Relaxed structures: Fm-3m Au(111) on C2/c BiVO4(110)

13 cells of Au(111) on 3 of BiVO4(110), with [1-21] along [001]; the film is strained by +1.5% and +0.4% in the plane and −1.3% along its normal. The learned potential PET-MAD placed the film on the substrate, for up to three pairs of terminations. DFT then relaxed up to 6 Å on each side of the interface, with the rest of the substrate held and the rest of the film rigid, and the same atoms of each slab alone.

The interface (Au65Bi24O96V24), relaxed in r2SCAN+rVV10:
209
Lattice="5.1104 0 0 -2.5527 18.9691 0 0 0 43.2" pbc="T T F"
O 2.999 3.998 6.876
O 0.445 10.321 6.876
O -2.11 16.645 6.876
Bi 1.324 2.122 7.109
Bi 3.88 8.445 7.109
Bi 1.326 14.768 7.109
O -0.644 6.286 7.289
O 1.913 12.609 7.289
O -0.642 18.932 7.289
O 4.568 1.022 7.752
O 2.014 7.345 7.752
O -0.541 13.668 7.752
V 3.949 4.812 7.952
V 1.394 11.135 7.952
V -1.16 17.458 7.952
O 0.271 3.776 8.247
O 2.827 10.099 8.247
O 0.273 16.422 8.247
O 2.407 2.218 8.961
O -0.148 8.541 8.961
O 2.408 14.864 8.961
V 3.817 1.169 9.252
V 1.262 7.492 9.252
V -1.292 13.815 9.252
O 3.133 5.037 9.49
O 0.578 11.36 9.49
O -1.976 17.683 9.49
O 0.594 6.094 10.019
O 3.15 12.417 10.019
O 0.596 18.74 10.019
O -0.105 1.76 10.286
Bi 1.328 3.891 10.347
O 2.451 8.083 10.286
Bi -1.227 10.214 10.347
O -0.103 14.406 10.286
Bi 1.329 16.537 10.347
Bi 1.304 0.146 11.597
Bi 3.86 6.47 11.597
Bi 1.306 12.793 11.597
O 2.586 2.226 11.711
O 0.032 8.549 11.711
O 2.588 14.872 11.711
O -0.561 4.168 11.94
O 1.995 10.491 11.94
O -0.56 16.814 11.94
O 1.994 5.145 12.372
O -0.56 11.468 12.372
O 1.996 17.791 12.372
V 3.836 2.811 12.729
V 1.282 9.134 12.729
V -1.273 15.457 12.729
O 0.003 1.681 13.02
O 2.559 8.004 13.02
O 0.004 14.327 13.02
O 2.558 0.281 13.616
O 0.004 6.604 13.616
O 2.56 12.927 13.616
V 1.281 5.473 13.907
V -1.274 11.796 13.907
V 1.282 18.119 13.907
O 3.123 3.14 14.264
O 0.569 9.463 14.264
O -1.986 15.786 14.264
O 0.568 4.116 14.696
O 3.124 10.439 14.696
O 0.569 16.762 14.696
O 2.558 6.018 14.939
O 0.004 12.341 14.939
O 2.56 18.664 14.939
Bi 1.28 1.78 15.071
Bi 3.836 8.103 15.071
Bi 1.282 14.426 15.071
Bi 3.835 4.433 16.245
Bi 1.281 10.756 16.245
Bi -1.274 17.079 16.245
O 2.557 0.195 16.376
O 0.003 6.518 16.376
O 2.559 12.841 16.376
O 4.548 2.097 16.62
O 1.993 8.42 16.62
O -0.561 14.743 16.62
O 1.992 3.074 17.052
O -0.562 9.397 17.052
O 1.994 15.72 17.052
V 3.834 0.74 17.409
V 1.28 7.063 17.409
V -1.274 13.386 17.409
O 2.557 5.932 17.7
O 0.003 12.256 17.7
O 2.559 18.579 17.7
O 0.002 4.533 18.296
O 2.558 10.856 18.296
O 0.004 17.179 18.296
V 1.279 3.402 18.587
V -1.275 9.725 18.587
V 1.281 16.048 18.587
O 3.121 1.069 18.944
O 0.567 7.392 18.944
O 3.123 13.715 18.944
O 0.598 14.674 19.345
O 0.595 2.034 19.357
O 3.155 8.35 19.354
O 2.54 3.974 19.612
O -0.01 10.292 19.605
O 2.546 16.619 19.605
Bi 3.816 6.02 19.718
Bi 1.272 12.353 19.72
Bi -1.288 18.671 19.719
Bi 1.26 8.628 20.944
Bi -1.306 14.951 20.93
Bi 3.805 2.3 20.957
O 2.632 10.768 21.039
O 0.072 17.102 21.035
O 0.058 4.452 21.058
O 4.55 0.097 21.285
O 2.002 6.404 21.298
O -0.555 12.739 21.265
O 2.018 1.113 21.848
O 2.021 13.77 21.799
O -0.515 7.454 21.871
V -1.239 11.351 22.043
V 1.297 5.023 22.071
V 1.299 17.678 22.057
O 0.115 10.259 22.325
O 2.654 16.584 22.328
O 2.646 3.924 22.358
O 2.373 8.741 23.049
O -0.188 15.062 23.039
O -0.181 2.416 23.069
V 1.213 14.01 23.328
V 1.205 1.35 23.369
V 3.785 7.724 23.382
O 0.592 5.22 23.596
O 3.157 11.559 23.56
O 0.573 17.867 23.57
O 0.64 12.561 24.006
O -1.942 18.88 24.046
O 3.236 6.285 24.085
Bi 3.847 4.077 24.215
Bi 1.318 10.422 24.183
Bi -1.267 16.701 24.187
O 2.217 14.771 24.427
O 2.224 2.086 24.497
O -0.347 8.546 24.499
Au 4.949 0.036 26.848
Au 2.412 1.484 26.832
Au -0.162 2.951 26.928
Au -0.207 5.834 26.933
Au 2.326 7.311 26.89
Au -0.238 8.746 26.888
Au -0.222 11.746 26.909
Au 2.361 13.165 26.895
Au -0.203 14.633 26.93
Au -0.156 17.536 26.943
Au 2.32 4.447 26.953
Au 2.371 10.257 26.954
Au 2.334 16.098 26.961
Au 3.229 0.07 29.223
Au 0.684 1.481 29.227
Au 3.211 2.942 29.249
Au 0.651 7.34 29.247
Au 3.205 8.776 29.248
Au 0.63 10.234 29.238
Au 0.652 4.403 29.294
Au 3.212 5.878 29.273
Au 3.206 11.715 29.269
Au 0.665 13.16 29.258
Au -1.901 14.623 29.265
Au 0.652 16.085 29.29
Au -1.895 17.564 29.263
Au 1.517 0.032 31.574
Au 4.073 1.491 31.574
Au 1.517 2.95 31.574
Au 4.073 4.41 31.574
Au 1.518 5.869 31.574
Au 4.073 7.328 31.574
Au 1.518 8.787 31.574
Au -1.037 10.246 31.574
Au 1.519 11.706 31.574
Au -1.036 13.165 31.574
Au 1.519 14.624 31.574
Au -1.036 16.083 31.574
Au 1.519 17.542 31.574
Au 4.926 0.028 33.91
Au 2.371 1.487 33.91
Au -0.184 2.946 33.91
Au 2.372 4.405 33.91
Au -0.183 5.864 33.91
Au 2.372 7.324 33.91
Au -0.183 8.783 33.91
Au 2.372 10.242 33.91
Au -0.183 11.701 33.91
Au 2.373 13.16 33.91
Au -0.182 14.62 33.91
Au 2.373 16.079 33.91
Au -0.182 17.538 33.91
Au 3.224 0.029 36.3
Au 0.669 1.488 36.3
Au 3.224 2.947 36.3
Au 0.669 4.406 36.3
Au 3.225 5.865 36.3
Au 0.67 7.324 36.3
Au 3.225 8.784 36.3
Au 0.67 10.243 36.3
Au 3.225 11.702 36.3
Au 0.67 13.161 36.3
Au -1.885 14.62 36.3
Au 0.671 16.079 36.3
Au -1.884 17.538 36.3

The strained slab of Fm-3m Au(111) alone (Au65), relaxed in r2SCAN+rVV10:
65
Lattice="5.1104 0 0 -2.5527 18.9691 0 0 0 23.04" pbc="T T F"
Au 4.923 0.037 6.851
Au 2.368 1.497 6.851
Au -0.187 2.956 6.851
Au 2.369 4.415 6.852
Au -0.186 5.875 6.852
Au 2.37 7.335 6.852
Au -0.184 8.793 6.851
Au 2.373 10.252 6.851
Au -0.182 11.712 6.851
Au 2.372 13.171 6.851
Au -0.185 14.63 6.851
Au 2.369 16.089 6.851
Au -0.186 17.548 6.851
Au 3.224 0.042 9.209
Au 0.669 1.5 9.209
Au 3.224 2.959 9.209
Au 0.668 4.419 9.209
Au 3.224 5.878 9.209
Au 0.669 7.338 9.209
Au 3.225 8.797 9.209
Au 0.671 10.256 9.209
Au 3.226 11.715 9.209
Au 0.671 13.175 9.209
Au -1.884 14.634 9.209
Au 0.671 16.093 9.209
Au -1.884 17.551 9.209
Au 1.528 0.044 11.524
Au 4.083 1.503 11.524
Au 1.528 2.963 11.524
Au 4.084 4.422 11.524
Au 1.529 5.881 11.524
Au 4.084 7.34 11.524
Au 1.529 8.799 11.524
Au -1.026 10.258 11.524
Au 1.529 11.718 11.524
Au -1.026 13.177 11.524
Au 1.53 14.636 11.524
Au -1.025 16.095 11.524
Au 1.53 17.554 11.524
Au 4.937 0.04 13.861
Au 2.382 1.499 13.861
Au -0.173 2.958 13.861
Au 2.382 4.417 13.861
Au -0.173 5.877 13.861
Au 2.383 7.336 13.861
Au -0.172 8.795 13.861
Au 2.383 10.254 13.861
Au -0.172 11.713 13.861
Au 2.383 13.172 13.861
Au -0.172 14.632 13.861
Au 2.384 16.091 13.861
Au -0.171 17.55 13.861
Au 3.235 0.041 16.25
Au 0.68 1.5 16.25
Au 3.235 2.959 16.25
Au 0.68 4.418 16.25
Au 3.235 5.877 16.25
Au 0.68 7.336 16.25
Au 3.236 8.796 16.25
Au 0.681 10.255 16.25
Au 3.236 11.714 16.25
Au 0.681 13.173 16.25
Au -1.874 14.632 16.25
Au 0.682 16.091 16.25
Au -1.873 17.551 16.25
